Relaxed structures from a DFT study of a vacancy of S in free-standing monolayer MoS2 (2H) under 2% biaxial compression

They can include metastable forms and reference structures, such as a clean host or a free molecule. Learned potentials proposed many of the starting structures, and made any amorphous part.

A slab (Mo36S71, charge +2, net moment 2 μB), relaxed in r2SCAN+rVV10:
107
Lattice="18.6531 0 0 -9.3265 16.154 0 0 0 19" pbc="T T F"
S 0 1.794 7.862
S 3.11 1.819 7.905
S 15.543 1.816 7.896
S -1.573 4.48 7.899
S 1.575 4.474 7.904
S -0.002 7.177 7.944
S -7.789 15.245 7.903
S 7.793 15.247 7.899
S -4.666 15.257 7.944
S 4.663 15.257 7.945
S 6.219 1.801 7.963
S 9.324 1.8 7.973
S 12.435 1.805 7.959
S 4.666 4.489 7.963
S 7.775 4.493 7.978
S 10.881 4.489 7.977
S 13.982 4.491 7.961
S -3.114 7.175 7.96
S 3.117 7.177 7.962
S 6.223 7.176 7.977
S 9.324 7.179 7.984
S 12.432 7.182 7.977
S -4.671 9.868 7.972
S -1.556 9.872 7.963
S 1.559 9.868 7.962
S 4.666 9.868 7.972
S 7.776 9.87 7.976
S 10.88 9.867 7.977
S -6.223 12.562 7.96
S -3.111 12.561 7.964
S -0.003 12.564 7.962
S 3.113 12.565 7.962
S 6.226 12.558 7.959
S 9.325 12.558 7.961
S -1.554 15.263 7.963
S 1.556 15.258 7.962
Mo 0.001 0.034 9.442
Mo -1.527 2.677 9.436
Mo 1.523 2.672 9.446
Mo 3.078 0.02 9.487
Mo 6.204 0.001 9.533
Mo 9.33 0.001 9.544
Mo 12.445 0.008 9.532
Mo 15.579 0.019 9.484
Mo 4.653 2.689 9.532
Mo 10.885 2.691 9.55
Mo 14.007 2.688 9.528
Mo 0.003 5.346 9.486
Mo -3.1 5.373 9.529
Mo 3.098 5.375 9.532
Mo -4.658 8.072 9.55
Mo -1.554 8.066 9.532
Mo 1.55 8.063 9.532
Mo -6.222 10.776 9.55
Mo -3.113 10.765 9.544
Mo 0.004 10.765 9.539
Mo 3.109 10.771 9.543
Mo 6.221 10.771 9.549
Mo -7.776 13.472 9.53
Mo -4.672 13.47 9.533
Mo -1.558 13.466 9.539
Mo 1.556 13.461 9.539
Mo 4.676 13.467 9.531
Mo 7.776 13.478 9.529
Mo 7.767 2.696 9.551
Mo 6.211 5.38 9.555
Mo 9.33 5.383 9.56
Mo 12.438 5.385 9.553
Mo 4.665 8.071 9.55
Mo 7.77 8.08 9.56
Mo 10.881 8.075 9.56
Mo 9.328 10.774 9.553
S 3.024 1.798 11.064
S 6.199 1.789 11.117
S 9.325 1.792 11.127
S 12.459 1.794 11.115
S 15.634 1.796 11.06
S -1.513 4.411 11.059
S 1.514 4.41 11.063
S 4.644 4.477 11.117
S 7.768 4.485 11.135
S 10.889 4.481 11.134
S 14.006 4.476 11.113
S -0.002 7.136 11.094
S -3.093 7.161 11.116
S 3.096 7.165 11.116
S 6.212 7.175 11.135
S 9.324 7.179 11.138
S 12.444 7.179 11.134
S -4.664 9.872 11.127
S -1.55 9.863 11.115
S 1.554 9.86 11.116
S 4.659 9.873 11.125
S 7.772 9.882 11.134
S 10.883 9.877 11.134
S -6.224 12.586 11.116
S -3.115 12.569 11.115
S -0.002 12.564 11.116
S 3.118 12.574 11.115
S 6.227 12.583 11.115
S 9.324 12.584 11.114
S -7.816 15.328 11.061
S -4.702 15.277 11.096
S -1.563 15.262 11.116
S 1.567 15.257 11.115
S 4.701 15.279 11.091
S 7.818 15.332 11.062

A slab (Mo36S71, charge +2), relaxed in r2SCAN+rVV10:
107
Lattice="18.6531 0 0 -9.3265 16.154 0 0 0 19" pbc="T T F"
S 0.002 1.796 7.825
S 3.103 1.818 7.928
S 15.548 1.812 7.903
S -1.57 4.483 7.91
S 1.574 4.47 7.927
S -7.783 15.244 7.913
S 7.79 15.249 7.905
S 6.222 1.8 7.988
S 9.321 1.798 8.004
S 12.434 1.807 7.983
S 4.663 4.487 7.989
S 7.773 4.496 8.013
S 10.882 4.488 8.008
S 13.978 4.491 7.98
S -3.113 7.176 7.985
S -0.005 7.183 7.964
S 3.116 7.18 7.987
S 6.227 7.176 8.013
S 9.322 7.177 8.019
S 12.431 7.185 8.009
S -4.673 9.867 8.003
S -1.559 9.877 7.992
S 1.561 9.869 7.992
S 4.665 9.865 8.004
S 7.774 9.872 8.009
S 10.883 9.866 8.011
S -6.222 12.562 7.988
S -3.107 12.558 7.993
S -0.005 12.561 7.992
S 3.109 12.564 7.988
S 6.229 12.556 7.985
S 9.325 12.551 7.983
S -4.662 15.249 7.966
S -1.554 15.263 7.992
S 1.555 15.256 7.988
S 4.655 15.251 7.962
Mo 0.003 0.061 9.427
Mo -1.5 2.664 9.426
Mo 3.08 0.021 9.504
Mo 15.577 0.018 9.495
Mo 1.486 2.653 9.459
Mo 14.022 2.687 9.542
Mo 0.004 5.349 9.502
Mo 15.55 5.362 9.543
Mo 7.785 13.491 9.545
Mo 10.864 13.478 9.546
Mo 6.198 0 9.56
Mo 12.445 0.011 9.553
Mo 4.652 2.685 9.554
Mo 7.763 2.7 9.582
Mo 10.883 2.688 9.579
Mo 3.097 5.378 9.554
Mo 6.203 5.376 9.588
Mo 9.334 5.379 9.595
Mo 12.442 5.386 9.58
Mo -4.653 8.068 9.581
Mo -1.553 8.072 9.559
Mo 1.545 8.059 9.558
Mo 4.666 8.065 9.582
Mo 7.771 8.086 9.596
Mo 10.876 8.074 9.594
Mo -6.22 10.782 9.582
Mo -3.117 10.764 9.575
Mo 0.005 10.762 9.569
Mo 3.11 10.776 9.574
Mo 6.215 10.773 9.581
Mo 9.331 10.773 9.582
Mo -4.667 13.465 9.562
Mo -1.558 13.469 9.57
Mo 1.552 13.46 9.568
Mo 4.678 13.464 9.554
Mo 0.007 16.151 9.574
S 3.002 1.794 11.081
S 6.191 1.787 11.146
S 12.473 1.797 11.136
S 15.66 1.792 11.067
S -1.5 4.393 11.068
S 1.501 4.396 11.08
S 4.631 4.468 11.145
S 14.015 4.468 11.137
S -3.087 7.147 11.141
S -0.007 7.131 11.115
S 3.089 7.16 11.145
S -1.553 9.863 11.145
S 1.556 9.856 11.144
S -6.235 12.598 11.143
S -3.115 12.569 11.146
S -0.003 12.562 11.146
S 3.12 12.579 11.144
S 6.238 12.594 11.138
S 9.323 12.595 11.14
S -4.708 15.274 11.118
S -1.566 15.266 11.145
S 1.573 15.258 11.143
S 4.705 15.281 11.106
S -7.827 15.351 11.071
S 7.827 15.358 11.069
S 9.324 1.789 11.156
S 7.765 4.485 11.168
S 10.896 4.477 11.166
S 6.213 7.173 11.168
S 9.324 7.177 11.175
S 12.446 7.177 11.165
S -4.666 9.869 11.159
S 4.657 9.871 11.157
S 7.771 9.889 11.167
S 10.885 9.881 11.166

A slab (Mo36S71, charge +1, net moment 1 μB), relaxed in r2SCAN+rVV10:
107
Lattice="18.6531 0 0 -9.3265 16.154 0 0 0 19" pbc="T T F"
S 0.003 1.795 7.857
S 3.11 1.817 7.905
S 15.542 1.817 7.9
S -1.575 4.479 7.9
S 1.574 4.477 7.905
S -0.001 7.179 7.948
S -7.79 15.243 7.903
S 7.791 15.244 7.901
S -4.663 15.256 7.948
S 4.663 15.256 7.947
S 6.22 1.802 7.964
S 9.326 1.801 7.978
S 12.434 1.803 7.965
S 4.67 4.49 7.966
S 7.775 4.492 7.984
S 10.879 4.491 7.983
S 13.982 4.492 7.965
S -3.117 7.177 7.966
S 3.117 7.177 7.964
S 6.224 7.179 7.983
S 9.327 7.179 7.991
S 12.43 7.18 7.983
S -4.669 9.868 7.979
S -1.558 9.87 7.968
S 1.557 9.87 7.967
S 4.669 9.868 7.977
S 7.775 9.867 7.983
S 10.879 9.867 7.984
S -6.223 12.558 7.966
S -3.112 12.562 7.968
S -0.001 12.564 7.968
S 3.111 12.562 7.966
S 6.225 12.559 7.964
S 9.328 12.555 7.965
S -1.554 15.26 7.968
S 1.554 15.26 7.966
Mo 0.001 0.037 9.438
Mo -1.522 2.674 9.435
Mo 1.522 2.672 9.444
Mo 3.077 0.018 9.487
Mo 6.206 0.005 9.535
Mo 9.327 0.002 9.547
Mo 12.446 0.005 9.534
Mo 15.578 0.02 9.485
Mo 4.652 2.688 9.532
Mo 14.007 2.69 9.531
Mo -0.001 5.346 9.486
Mo -3.1 5.371 9.531
Mo 3.099 5.376 9.532
Mo -1.553 8.066 9.536
Mo 1.553 8.064 9.534
Mo -3.111 10.768 9.548
Mo 0 10.765 9.543
Mo 3.111 10.769 9.547
Mo -7.777 13.474 9.531
Mo -4.673 13.468 9.537
Mo -1.558 13.463 9.543
Mo 1.557 13.463 9.542
Mo 4.674 13.468 9.533
Mo 7.777 13.477 9.531
Mo 7.767 2.694 9.554
Mo 10.886 2.693 9.554
Mo 6.214 5.382 9.558
Mo 9.328 5.383 9.566
Mo 12.439 5.383 9.557
Mo -4.662 8.072 9.555
Mo 4.663 8.071 9.554
Mo 7.771 8.078 9.566
Mo 10.882 8.077 9.566
Mo -6.221 10.773 9.555
Mo 6.222 10.772 9.554
Mo 9.326 10.773 9.557
S 3.021 1.796 11.062
S 6.196 1.79 11.118
S 9.327 1.792 11.129
S 12.459 1.792 11.116
S 15.634 1.797 11.058
S -1.511 4.407 11.059
S 1.513 4.411 11.061
S 4.645 4.476 11.116
S 7.766 4.483 11.138
S 10.888 4.482 11.138
S 14.008 4.476 11.115
S -0.001 7.135 11.094
S -3.094 7.16 11.117
S 3.094 7.163 11.117
S 6.211 7.177 11.138
S 9.327 7.179 11.143
S 12.443 7.176 11.138
S -4.661 9.873 11.13
S -1.552 9.861 11.118
S 1.552 9.861 11.117
S 4.661 9.873 11.128
S 7.771 9.88 11.138
S 10.882 9.879 11.138
S -6.226 12.585 11.118
S -3.117 12.571 11.118
S 0 12.564 11.118
S 3.117 12.572 11.117
S 6.226 12.586 11.116
S 9.327 12.585 11.115
S -7.819 15.333 11.061
S -4.701 15.278 11.095
S -1.565 15.26 11.117
S 1.566 15.259 11.117
S 4.703 15.279 11.092
S 7.819 15.332 11.059

A slab (Mo36S71, charge +1, net moment 3 μB), relaxed in r2SCAN+rVV10:
107
Lattice="18.6531 0 0 -9.3265 16.154 0 0 0 19" pbc="T T F"
S 0 1.801 7.879
S 3.157 1.793 7.861
S 6.233 1.795 7.95
S 12.419 1.795 7.949
S 15.495 1.792 7.859
S -1.567 4.508 7.877
S 1.568 4.505 7.879
S 4.678 4.496 7.945
S 13.974 4.496 7.944
S 0 7.19 7.94
S -7.793 15.242 7.913
S -4.655 15.247 7.941
S 4.655 15.247 7.941
S 7.794 15.243 7.913
S 9.326 1.797 7.965
S 7.78 4.491 7.97
S 10.872 4.491 7.97
S -3.122 7.187 7.953
S 3.122 7.186 7.953
S 6.224 7.186 7.977
S 9.326 7.188 7.984
S 12.429 7.187 7.976
S -4.671 9.877 7.977
S -1.556 9.872 7.967
S 1.556 9.871 7.967
S 4.671 9.876 7.976
S 7.778 9.875 7.986
S 10.876 9.875 7.986
S -6.226 12.562 7.969
S -3.111 12.557 7.968
S 0 12.561 7.967
S 3.111 12.557 7.968
S 6.226 12.561 7.969
S 9.327 12.564 7.975
S -1.549 15.251 7.96
S 1.548 15.25 7.96
Mo 1.607 2.658 9.391
Mo 17.045 2.66 9.387
Mo 0.001 0.044 9.458
Mo 3.091 0.015 9.481
Mo 6.217 0 9.526
Mo 9.327 0 9.541
Mo 12.436 0.001 9.526
Mo 15.563 0.016 9.48
Mo 4.659 2.687 9.51
Mo 7.771 2.692 9.542
Mo 10.882 2.691 9.542
Mo 13.994 2.687 9.509
Mo -3.102 5.372 9.505
Mo 0 5.364 9.478
Mo 3.102 5.372 9.507
Mo 6.22 5.381 9.544
Mo 12.433 5.382 9.543
Mo -4.662 8.078 9.549
Mo -1.556 8.063 9.531
Mo 1.556 8.063 9.531
Mo 4.662 8.078 9.549
Mo -3.11 10.766 9.55
Mo 0 10.766 9.545
Mo 3.109 10.766 9.549
Mo -7.775 13.479 9.542
Mo -4.669 13.467 9.537
Mo -1.557 13.459 9.543
Mo 1.557 13.459 9.543
Mo 4.669 13.467 9.536
Mo 7.776 13.479 9.541
Mo 9.326 5.388 9.556
Mo 7.772 8.08 9.563
Mo 10.881 8.079 9.563
Mo -6.222 10.775 9.558
Mo 6.222 10.775 9.558
Mo 9.327 10.779 9.564
S -1.523 4.392 11.03
S 1.522 4.392 11.031
S 3.049 1.793 11.061
S 6.199 1.793 11.105
S 9.326 1.794 11.121
S 12.455 1.794 11.104
S 15.604 1.794 11.06
S 4.646 4.475 11.096
S 7.768 4.481 11.127
S 10.885 4.481 11.126
S 14.007 4.475 11.094
S 0 7.137 11.09
S -3.099 7.15 11.107
S 3.099 7.151 11.108
S 6.21 7.172 11.13
S 9.326 7.18 11.14
S 12.444 7.172 11.13
S -4.661 9.872 11.131
S -1.551 9.855 11.119
S 1.551 9.855 11.119
S 4.661 9.872 11.131
S 7.772 9.878 11.141
S 10.881 9.878 11.141
S -6.222 12.586 11.124
S -3.116 12.569 11.12
S 0 12.564 11.121
S 3.116 12.569 11.12
S 6.222 12.586 11.124
S 9.326 12.591 11.127
S -7.807 15.337 11.069
S -4.692 15.279 11.089
S -1.561 15.259 11.115
S 1.562 15.259 11.114
S 4.692 15.279 11.088
S 7.808 15.338 11.068

A slab (Mo36S71), relaxed in r2SCAN+rVV10:
107
Lattice="18.6531 0 0 -9.3265 16.154 0 0 0 19" pbc="T T F"
S 0 1.794 7.821
S 3.109 1.815 7.916
S 15.544 1.815 7.916
S -1.572 4.476 7.916
S 1.572 4.476 7.916
S -7.79 15.246 7.916
S 7.79 15.246 7.916
S 6.221 1.802 7.99
S 9.326 1.801 8.01
S 12.432 1.802 7.99
S 4.674 4.493 7.988
S 7.776 4.491 8.017
S 10.877 4.491 8.017
S 13.979 4.493 7.988
S -3.117 7.178 7.991
S 0 7.187 7.967
S 3.117 7.178 7.99
S 6.223 7.18 8.017
S 9.327 7.179 8.027
S 12.43 7.18 8.017
S -4.669 9.868 8.01
S -1.558 9.872 7.996
S 1.558 9.872 7.996
S 4.669 9.868 8.01
S 7.774 9.866 8.017
S 10.879 9.866 8.017
S -6.223 12.557 7.99
S -3.11 12.56 7.996
S 0 12.564 7.998
S 3.109 12.56 7.996
S 6.223 12.557 7.99
S 9.326 12.551 7.988
S -4.656 15.252 7.967
S -1.552 15.258 7.996
S 1.552 15.258 7.996
S 4.656 15.252 7.967
Mo 0 0.07 9.434
Mo -1.494 2.656 9.435
Mo 1.493 2.657 9.434
Mo 3.078 0.017 9.499
Mo 15.575 0.017 9.499
Mo 4.639 2.692 9.547
Mo 14.013 2.691 9.548
Mo 0 5.349 9.499
Mo -3.097 5.363 9.548
Mo 3.097 5.364 9.547
Mo -7.784 13.482 9.547
Mo 7.784 13.482 9.547
Mo 6.206 0.004 9.56
Mo 9.326 0.001 9.578
Mo 12.446 0.004 9.56
Mo 7.764 2.691 9.585
Mo 10.888 2.691 9.585
Mo 6.212 5.381 9.587
Mo 9.326 5.383 9.601
Mo 12.441 5.381 9.587
Mo -4.659 8.07 9.585
Mo -1.553 8.064 9.56
Mo 1.553 8.064 9.56
Mo 4.659 8.07 9.585
Mo 7.771 8.077 9.6
Mo 10.882 8.077 9.601
Mo -6.221 10.776 9.585
Mo -3.11 10.768 9.578
Mo 0 10.765 9.573
Mo 3.11 10.768 9.578
Mo 6.221 10.776 9.585
Mo 9.326 10.776 9.587
Mo -4.673 13.468 9.56
Mo -1.558 13.463 9.572
Mo 1.557 13.463 9.572
Mo 4.673 13.468 9.56
S 2.997 1.793 11.07
S 6.181 1.792 11.141
S 12.471 1.792 11.142
S 15.656 1.793 11.07
S -1.497 4.39 11.07
S 1.497 4.39 11.07
S 4.634 4.47 11.14
S 14.018 4.47 11.141
S -3.089 7.149 11.142
S 0 7.129 11.112
S 3.089 7.149 11.142
S -1.552 9.857 11.146
S 1.552 9.857 11.145
S -6.234 12.596 11.142
S -3.12 12.573 11.145
S 0 12.564 11.148
S 3.12 12.573 11.145
S 6.234 12.596 11.142
S 9.326 12.597 11.141
S -4.707 15.281 11.112
S -1.568 15.261 11.145
S 1.568 15.261 11.145
S 4.707 15.281 11.112
S -7.827 15.353 11.07
S 7.827 15.353 11.07
S 9.326 1.791 11.159
S 7.762 4.48 11.169
S 10.891 4.48 11.169
S 6.207 7.174 11.169
S 9.326 7.179 11.179
S 12.446 7.174 11.17
S -4.661 9.873 11.159
S 4.661 9.873 11.159
S 7.771 9.883 11.169
S 10.882 9.884 11.169

A slab (Mo36S71, charge +1, net moment 1 μB), relaxed in HSE06:
107
Lattice="18.5239 0 0 -9.262 16.0422 0 0 0 19" pbc="T T F"
S 0 1.782 7.883
S 3.091 1.807 7.903
S 15.433 1.807 7.903
S -1.567 4.446 7.903
S 1.567 4.446 7.903
S 0 7.127 7.945
S -7.738 15.135 7.903
S 7.738 15.135 7.903
S -4.634 15.152 7.945
S 4.633 15.152 7.945
S 6.177 1.79 7.958
S 9.262 1.788 7.969
S 12.347 1.79 7.958
S 4.638 4.46 7.96
S 7.721 4.46 7.974
S 10.803 4.46 7.974
S 13.886 4.46 7.96
S -3.095 7.128 7.958
S 3.095 7.128 7.958
S 6.179 7.13 7.974
S 9.262 7.13 7.98
S 12.345 7.13 7.974
S -4.636 9.801 7.969
S -1.547 9.802 7.96
S 1.546 9.802 7.96
S 4.636 9.801 7.969
S 7.72 9.799 7.974
S 10.803 9.799 7.974
S -6.18 12.471 7.958
S -3.09 12.475 7.96
S 0 12.477 7.962
S 3.09 12.475 7.96
S 6.18 12.471 7.958
S 9.262 12.469 7.96
S -1.544 15.154 7.96
S 1.544 15.154 7.96
Mo 0 0.019 9.437
Mo -1.527 2.664 9.437
Mo 1.527 2.664 9.437
Mo 3.053 0.02 9.479
Mo 6.165 0.006 9.522
Mo 9.262 0.002 9.532
Mo 12.359 0.006 9.522
Mo 15.471 0.02 9.48
Mo 4.619 2.672 9.52
Mo 7.714 2.675 9.538
Mo 10.81 2.675 9.538
Mo 13.905 2.672 9.52
Mo -3.08 5.338 9.52
Mo 0 5.307 9.479
Mo 3.08 5.338 9.52
Mo 6.173 5.346 9.541
Mo 9.262 5.347 9.547
Mo 12.351 5.346 9.541
Mo -1.544 8.009 9.522
Mo 1.544 8.009 9.522
Mo 4.63 8.016 9.538
Mo 7.718 8.021 9.547
Mo 10.806 8.021 9.547
Mo 13.894 8.016 9.538
Mo -3.089 10.694 9.532
Mo 0 10.691 9.528
Mo 3.089 10.693 9.532
Mo 6.178 10.697 9.538
Mo 9.262 10.697 9.541
Mo 12.346 10.698 9.538
Mo -7.723 13.379 9.52
Mo -4.641 13.374 9.522
Mo -1.547 13.37 9.528
Mo 1.547 13.37 9.528
Mo 4.641 13.374 9.522
Mo 7.723 13.379 9.52
S 3.013 1.786 11.047
S 15.511 1.786 11.047
S -1.51 4.39 11.047
S 1.51 4.39 11.047
S -7.759 15.213 11.047
S 7.758 15.213 11.047
S 6.157 1.78 11.096
S 9.262 1.78 11.105
S 12.367 1.78 11.096
S 4.618 4.448 11.096
S 13.906 4.448 11.095
S 7.714 4.452 11.113
S 10.81 4.452 11.113
S -3.076 7.115 11.096
S 0 7.088 11.072
S 3.076 7.115 11.096
S 6.169 7.128 11.113
S 9.262 7.13 11.117
S 12.354 7.127 11.113
S -4.63 9.804 11.105
S -1.542 9.793 11.095
S 1.541 9.793 11.095
S 4.629 9.804 11.105
S 7.717 9.809 11.113
S 10.806 9.809 11.113
S -6.181 12.494 11.096
S -3.095 12.484 11.095
S 0 12.477 11.095
S 3.095 12.484 11.095
S 6.181 12.493 11.096
S 9.262 12.492 11.096
S -4.667 15.172 11.072
S -1.554 15.154 11.095
S 1.553 15.154 11.095
S 4.667 15.172 11.072

A slab (Mo36S71), relaxed in HSE06:
107
Lattice="18.5239 0 0 -9.262 16.0422 0 0 0 19" pbc="T T F"
S 0 1.782 7.834
S 3.086 1.804 7.925
S 15.439 1.804 7.923
S -1.562 4.444 7.923
S 1.561 4.443 7.925
S -7.738 15.141 7.925
S 7.739 15.141 7.925
S 6.177 1.79 7.996
S 9.262 1.789 8.014
S 12.346 1.79 7.995
S 4.641 4.461 7.995
S 7.721 4.46 8.022
S 10.802 4.46 8.021
S 13.883 4.462 7.993
S -3.096 7.128 7.995
S 0 7.137 7.972
S 3.096 7.127 7.996
S 6.18 7.13 8.022
S 9.262 7.129 8.031
S 12.344 7.131 8.021
S -4.637 9.8 8.014
S -1.547 9.804 8
S 1.547 9.804 8
S 4.637 9.8 8.014
S 7.72 9.798 8.022
S 10.803 9.798 8.022
S -6.18 12.47 7.996
S -3.088 12.473 8.001
S 0 12.477 8.003
S 3.088 12.473 8
S 6.181 12.47 7.996
S 9.262 12.465 7.995
S -4.624 15.147 7.974
S 4.625 15.146 7.972
S -1.541 15.153 8.001
S 1.541 15.153 8
Mo 0 0.068 9.436
Mo -1.484 2.64 9.434
Mo 1.484 2.638 9.436
Mo 3.057 0.017 9.499
Mo 15.468 0.017 9.497
Mo 4.608 2.673 9.547
Mo 13.916 2.673 9.544
Mo -3.076 5.327 9.545
Mo 0 5.312 9.498
Mo 3.076 5.326 9.546
Mo -7.73 13.388 9.546
Mo 7.731 13.388 9.546
Mo 6.164 0.004 9.557
Mo 9.262 0.001 9.573
Mo 12.36 0.004 9.556
Mo 7.711 2.673 9.582
Mo 10.813 2.673 9.581
Mo 6.169 5.344 9.584
Mo 9.262 5.346 9.596
Mo 12.355 5.344 9.583
Mo -4.627 8.014 9.581
Mo -1.543 8.009 9.556
Mo 1.543 8.009 9.556
Mo 4.627 8.014 9.581
Mo 7.717 8.021 9.596
Mo 10.806 8.021 9.596
Mo -6.178 10.701 9.581
Mo -3.089 10.693 9.574
Mo 0 10.691 9.568
Mo 3.089 10.693 9.574
Mo 6.178 10.701 9.582
Mo 9.262 10.701 9.584
Mo -4.641 13.375 9.557
Mo -1.547 13.37 9.569
Mo 1.547 13.37 9.568
Mo 4.641 13.375 9.556
S 2.978 1.78 11.063
S 6.14 1.78 11.131
S 9.263 1.779 11.147
S 12.384 1.78 11.129
S 15.546 1.78 11.061
S -1.488 4.363 11.061
S 1.487 4.362 11.062
S 4.603 4.44 11.131
S 13.92 4.44 11.129
S -3.068 7.1 11.13
S 0 7.08 11.1
S 3.068 7.1 11.13
S -4.629 9.804 11.147
S -1.541 9.789 11.133
S 1.541 9.789 11.133
S 4.628 9.804 11.147
S -6.19 12.507 11.131
S -3.098 12.485 11.134
S 0 12.477 11.135
S 3.098 12.486 11.133
S 6.19 12.508 11.131
S 9.262 12.508 11.131
S -7.771 15.245 11.063
S -4.673 15.175 11.102
S -1.556 15.155 11.134
S 1.557 15.155 11.133
S 4.674 15.175 11.1
S 7.771 15.246 11.062
S 7.709 4.449 11.157
S 10.815 4.449 11.157
S 6.164 7.124 11.157
S 9.262 7.129 11.166
S 12.36 7.124 11.157
S 7.717 9.814 11.157
S 10.806 9.814 11.157

A slab (Mo36S71, charge +2), relaxed in HSE06:
107
Lattice="18.5239 0 0 -9.262 16.0422 0 0 0 19" pbc="T T F"
S -0.001 1.783 7.832
S 3.085 1.806 7.931
S 15.437 1.798 7.913
S -1.559 4.45 7.915
S 1.563 4.436 7.927
S -7.736 15.138 7.925
S 7.741 15.143 7.919
S 6.176 1.785 7.994
S 9.256 1.789 8.011
S 12.349 1.793 7.99
S 4.633 4.46 7.993
S 7.722 4.463 8.02
S 10.804 4.455 8.018
S 13.88 4.462 7.99
S -3.094 7.124 7.991
S -0.005 7.136 7.971
S 3.098 7.129 7.993
S 6.181 7.125 8.02
S 9.257 7.13 8.028
S 12.347 7.134 8.018
S -4.642 9.801 8.011
S -1.545 9.807 7.998
S 1.549 9.799 7.998
S 4.632 9.8 8.013
S 7.724 9.802 8.019
S 10.805 9.796 8.019
S -6.178 12.475 7.995
S -3.088 12.469 7.999
S -0.005 12.477 8
S 3.091 12.476 7.997
S 6.183 12.466 7.993
S 9.258 12.468 7.992
S -4.63 15.147 7.97
S 1.542 15.148 7.997
S 4.621 15.148 7.971
S -1.539 15.156 7.999
Mo 0 0.068 9.435
Mo -1.493 2.644 9.424
Mo 1.478 2.635 9.448
Mo 3.059 0.018 9.502
Mo 15.47 0.014 9.496
Mo 13.921 2.672 9.542
Mo 0.006 5.311 9.498
Mo 3.073 5.333 9.548
Mo 15.446 5.324 9.543
Mo 7.727 13.393 9.546
Mo 10.793 13.382 9.548
Mo 6.159 -0.001 9.557
Mo 9.267 0.001 9.574
Mo 12.356 0.009 9.555
Mo 4.616 2.673 9.55
Mo 7.707 2.677 9.581
Mo 10.811 2.667 9.58
Mo 6.164 5.337 9.585
Mo 9.267 5.345 9.596
Mo 12.352 5.347 9.582
Mo -4.621 8.015 9.581
Mo -1.546 8.012 9.557
Mo 1.539 8.003 9.557
Mo 4.632 8.013 9.581
Mo 7.714 8.026 9.596
Mo 10.804 8.017 9.595
Mo -6.181 10.705 9.582
Mo -3.092 10.688 9.574
Mo 0.006 10.691 9.568
Mo 3.085 10.698 9.574
Mo 6.177 10.697 9.581
Mo 9.266 10.703 9.584
Mo -4.636 13.376 9.558
Mo -1.55 13.374 9.569
Mo 1.545 13.364 9.568
Mo 4.645 13.375 9.556
S 2.983 1.782 11.068
S 6.143 1.774 11.136
S 9.258 1.78 11.149
S 12.388 1.783 11.131
S 15.549 1.778 11.059
S -1.486 4.361 11.059
S 1.487 4.36 11.069
S 4.597 4.44 11.136
S 13.918 4.439 11.129
S -3.067 7.095 11.132
S -0.006 7.081 11.103
S 3.07 7.105 11.134
S -4.634 9.805 11.15
S -1.538 9.792 11.135
S 1.543 9.784 11.136
S 4.624 9.805 11.148
S -6.187 12.511 11.135
S -3.097 12.48 11.136
S -0.004 12.477 11.137
S 3.101 12.49 11.136
S 6.192 12.505 11.132
S 9.257 12.511 11.134
S -7.771 15.242 11.064
S -4.676 15.173 11.107
S -1.553 15.159 11.136
S 1.559 15.15 11.135
S 4.671 15.177 11.1
S 7.773 15.251 11.066
S 10.818 4.444 11.158
S 7.712 4.452 11.159
S 6.166 7.12 11.16
S 9.258 7.13 11.168
S 12.363 7.127 11.158
S 7.72 9.818 11.16
S 10.808 9.811 11.159

A slab (Mo36S71, charge -1, net moment 1 μB), relaxed in r2SCAN+rVV10:
107
Lattice="18.6531 0 0 -9.3265 16.154 0 0 0 19" pbc="T T F"
S 0 1.808 7.816
S 3.144 1.8 7.893
S 15.51 1.8 7.896
S -1.568 4.493 7.914
S 1.568 4.495 7.911
S -7.792 15.257 7.929
S 7.79 15.257 7.93
S 6.233 1.798 7.986
S 9.327 1.798 8.009
S 12.421 1.798 7.988
S 4.678 4.496 7.984
S 7.779 4.494 8.018
S 10.876 4.494 8.019
S 13.976 4.495 7.987
S -3.116 7.182 7.997
S 0 7.183 7.978
S 3.117 7.184 7.995
S 6.224 7.187 8.023
S 9.327 7.187 8.035
S 12.43 7.186 8.025
S -4.669 9.872 8.021
S -1.557 9.869 8.007
S 1.557 9.87 8.007
S 4.67 9.873 8.02
S 7.775 9.877 8.029
S 10.879 9.876 8.03
S -6.225 12.564 8.001
S -3.107 12.555 8.004
S 0 12.557 8.006
S 3.107 12.556 8.004
S 6.225 12.565 8.001
S 9.326 12.565 8.003
S -4.648 15.244 7.966
S 4.646 15.244 7.967
S -1.548 15.251 7.997
S 1.547 15.252 7.998
Mo 1.548 2.633 9.405
Mo 17.107 2.629 9.408
Mo 3.097 0.016 9.498
Mo 15.555 0.016 9.5
Mo -0.002 0.105 9.453
Mo 4.652 2.686 9.538
Mo 14.002 2.685 9.542
Mo 0.001 5.346 9.506
Mo 3.1 5.364 9.54
Mo 15.554 5.363 9.543
Mo 6.214 0.001 9.559
Mo 12.438 0.001 9.561
Mo 7.769 2.691 9.584
Mo 10.885 2.691 9.585
Mo 6.215 5.382 9.586
Mo 9.327 5.386 9.603
Mo 12.44 5.381 9.589
Mo -4.658 8.072 9.594
Mo -1.552 8.063 9.57
Mo 1.552 8.063 9.569
Mo 4.658 8.073 9.592
Mo 7.771 8.084 9.608
Mo 10.883 8.083 9.609
Mo -6.22 10.783 9.597
Mo -3.108 10.767 9.588
Mo 0 10.762 9.583
Mo 3.108 10.767 9.588
Mo 6.22 10.783 9.596
Mo 9.327 10.786 9.6
Mo -7.783 13.494 9.559
Mo -4.667 13.468 9.567
Mo -1.556 13.46 9.578
Mo 1.555 13.46 9.579
Mo 4.666 13.468 9.567
Mo 7.782 13.494 9.559
Mo 0 16.152 9.579
S 3.018 1.786 11.075
S 6.187 1.791 11.139
S 12.466 1.791 11.141
S 15.636 1.785 11.079
S -1.508 4.365 11.057
S 1.511 4.366 11.056
S 4.635 4.466 11.132
S 14.019 4.465 11.135
S -3.088 7.141 11.147
S 0.001 7.12 11.12
S 3.09 7.142 11.145
S -4.697 15.281 11.114
S -1.566 15.26 11.148
S 1.564 15.26 11.149
S 4.696 15.28 11.115
S -7.82 15.376 11.079
S 7.818 15.375 11.08
S 9.326 1.79 11.159
S 7.762 4.48 11.169
S 10.89 4.48 11.17
S 6.207 7.173 11.173
S 9.327 7.182 11.184
S 12.447 7.173 11.174
S -4.66 9.874 11.169
S -1.551 9.854 11.157
S 1.551 9.854 11.156
S 4.66 9.874 11.168
S 7.771 9.89 11.179
S 10.882 9.89 11.179
S -6.232 12.605 11.151
S -3.117 12.572 11.154
S -0.001 12.562 11.156
S 3.116 12.572 11.154
S 6.231 12.605 11.151
S 9.326 12.613 11.152
